Relaxed structures from a DFT study of these cases:
- MoCl5 adsorbed on a full inhibitor layer of aniline (bound by aniline + OH* → C6H6N* + H2O; 4.2 per nm²) on Cu2O(100) with 5.6 bridging OH per nm² (a model of copper's native oxide)
- the reaction [C6H6N]* + MoCl5 → Cl* + [C6H6N]MoCl4 at a full inhibitor layer of aniline (bound by aniline + OH* → C6H6N* + H2O; 4.2 per nm²) on Cu2O(100) with 5.6 bridging OH per nm² (a model of copper's native oxide)
- the reaction O-H* + MoCl5 → O-MoCl4* + HCl at a full inhibitor layer of aniline (bound by aniline + OH* → C6H6N* + H2O; 4.2 per nm²) on Cu2O(100) with 5.6 bridging OH per nm² (a model of copper's native oxide)
- MoCl5 adsorbed on a full inhibitor layer of aniline (bound by aniline + OH* → C6H6N* + H2O; 4.2 per nm²), less one molecule per cell, on Cu2O(100) with 5.6 bridging OH per nm² (a model of copper's native oxide)
- the reaction O-H* + MoCl5 → O-MoCl4* + HCl at a full inhibitor layer of aniline (bound by aniline + OH* → C6H6N* + H2O; 4.2 per nm²), less one molecule per cell, on Cu2O(100) with 5.6 bridging OH per nm² (a model of copper's native oxide)
- the reaction [C6H6N]* + MoCl5 → Cl* + [C6H6N]MoCl4 at a full inhibitor layer of aniline (bound by aniline + OH* → C6H6N* + H2O; 4.2 per nm²), less one molecule per cell, on Cu2O(100) with 5.6 bridging OH per nm² (a model of copper's native oxide)

They can include metastable forms and reference structures, such as a clean host or a free molecule. Learned potentials proposed many of the starting structures, and made any amorphous part.

A slab (C24ClCu64H35N4O35), relaxed in r2SCAN+rVV10 with the first 56 atoms held:
163
Lattice="11.9648 0 0 0 11.9648 0 0 0 27.5" pbc="T T F"
H 2.984 0.804 6.008
H 8.967 0.816 6.012
H 5.975 3.802 6.002
H 11.955 3.81 6.005
H 2.991 6.791 6.003
H 8.97 6.787 6
H 5.982 9.79 6.003
H 11.963 9.783 6.015
O 5.976 2.989 6.521
O 11.957 2.994 6.521
O 2.989 5.976 6.522
O 8.971 5.975 6.521
O 5.98 8.975 6.521
O 11.962 8.967 6.53
O 2.984 11.954 6.526
O 8.966 11.963 6.525
Cu 1.565 0.014 7.71
Cu 4.402 0.014 7.711
Cu 7.549 0.019 7.711
Cu 10.384 0.017 7.71
Cu 1.411 3.013 7.706
Cu 4.558 3.011 7.706
Cu 7.394 3.013 7.707
Cu 10.54 3.014 7.707
Cu 1.57 6.001 7.706
Cu 4.406 5.999 7.708
Cu 7.552 5.999 7.706
Cu 10.388 6.001 7.708
Cu 1.416 8.988 7.714
Cu 4.563 8.997 7.706
Cu 7.397 8.995 7.708
Cu 10.542 8.988 7.713
O 5.975 0.001 8.656
O 2.984 2.989 8.651
O 8.967 2.991 8.653
O 5.98 5.982 8.652
O 11.962 5.983 8.652
O 2.992 8.972 8.655
O 8.968 8.971 8.656
O 11.957 11.963 8.655
Cu 2.983 1.487 9.713
Cu 5.978 1.505 9.71
Cu 8.969 1.488 9.714
Cu 11.959 1.503 9.708
Cu 2.985 4.491 9.708
Cu 5.98 4.481 9.716
Cu 8.97 4.493 9.71
Cu 11.96 4.482 9.714
Cu 2.989 7.469 9.715
Cu 5.978 7.486 9.708
Cu 8.969 7.469 9.718
Cu 11.961 7.485 9.71
Cu 2.986 10.476 9.71
Cu 5.977 10.463 9.717
Cu 8.969 10.476 9.71
Cu 11.958 10.46 9.715
O 0.003 2.991 10.783
O 6.034 2.991 10.78
O 2.989 5.977 10.804
O 9.051 5.977 10.795
O 5.948 8.974 10.794
O 11.953 8.97 10.8
O 2.954 11.959 10.787
O 8.924 11.959 10.779
Cu 1.525 2.995 11.812
Cu 4.541 2.989 11.841
Cu 4.532 5.991 11.826
Cu 1.446 11.943 11.846
Cu 7.428 11.959 11.843
Cu 4.449 -0.001 11.854
Cu 7.525 3.005 11.857
Cu 10.507 2.974 11.894
Cu 1.525 5.957 11.938
Cu 7.555 5.993 11.867
Cu 10.541 5.957 11.89
Cu 1.483 8.927 11.875
Cu 7.429 8.929 11.888
Cu 10.458 8.92 11.878
Cu 4.466 8.954 11.894
Cu 10.402 11.963 11.862
O 5.942 0.009 12.916
O 11.902 0.018 12.903
O 3.026 2.975 12.868
O 9.006 2.983 12.944
O 6.04 6.067 12.896
O 8.947 8.84 12.925
O 0.031 5.961 13.027
O 2.965 8.883 12.966
Cu 5.896 7.756 13.732
Cu 3.05 1.385 13.806
Cu 8.829 1.378 13.826
Cu 0.296 1.625 13.76
Cu 6.084 4.429 13.76
Cu 3.225 4.577 13.766
Cu 5.943 10.354 13.833
Cu 3.033 10.51 13.834
Cu 8.829 10.456 13.802
Cu 6.02 1.586 13.859
Cu 9.149 4.587 13.855
Cu 9.171 7.28 13.907
Cu 0.082 7.604 13.906
Cu 0.079 10.422 13.87
Cu 0.162 4.374 13.984
Cu 3.17 7.332 13.963
O 8.635 11.888 14.942
O 6.021 3.043 14.996
O 3.081 11.941 15.008
N 0.559 2.939 15.116
N 3.531 5.889 15.095
N 0.375 9.043 15.107
N 9.463 5.912 15.163
H 1.551 2.986 15.35
H 4.536 5.812 15.256
H 1.383 9.054 15.271
H 10.457 5.862 15.393
H 6.877 6.407 15.465
Cl 5.876 9.023 15.507
H 2.266 11.945 15.527
H 6.806 3.062 15.557
H 9.699 8.966 15.579
H 9.91 3.127 15.657
H 9.285 11.899 15.658
H 1.291 6.933 16.106
C 11.83 2.337 16.194
C 10.446 2.467 16.336
C 2.861 5.493 16.289
C 8.713 5.77 16.356
C 7.345 6.049 16.377
C 11.693 9.11 16.371
C 10.302 9.05 16.481
H 4.281 3.939 16.734
C 1.69 6.122 16.704
H 1.64 1.471 17.049
C 0.557 1.537 17.118
C 3.38 4.447 17.066
C 9.769 1.783 17.339
H 8.695 1.904 17.432
H 10.38 5.104 17.533
C 9.324 5.346 17.539
C 6.611 5.928 17.547
H 5.556 6.18 17.545
C 0.486 9.216 17.542
H 1.569 9.262 17.475
C 9.684 9.068 17.722
H 8.603 8.997 17.774
C 1.059 5.736 17.881
C 11.84 0.852 18.11
C 10.455 0.955 18.22
C 2.743 4.066 18.238
H 0.173 6.273 18.202
C 1.578 4.706 18.654
C 8.584 5.214 18.706
C 7.224 5.504 18.721
H 0.427 0.225 18.8
H 3.159 3.258 18.83
C 11.828 9.233 18.784
C 10.444 9.155 18.885
H 9.925 0.405 18.987
H 1.083 4.403 19.569
H 9.08 4.88 19.61
H 6.65 5.41 19.634
H 0.472 9.3 19.679
H 9.963 9.156 19.855
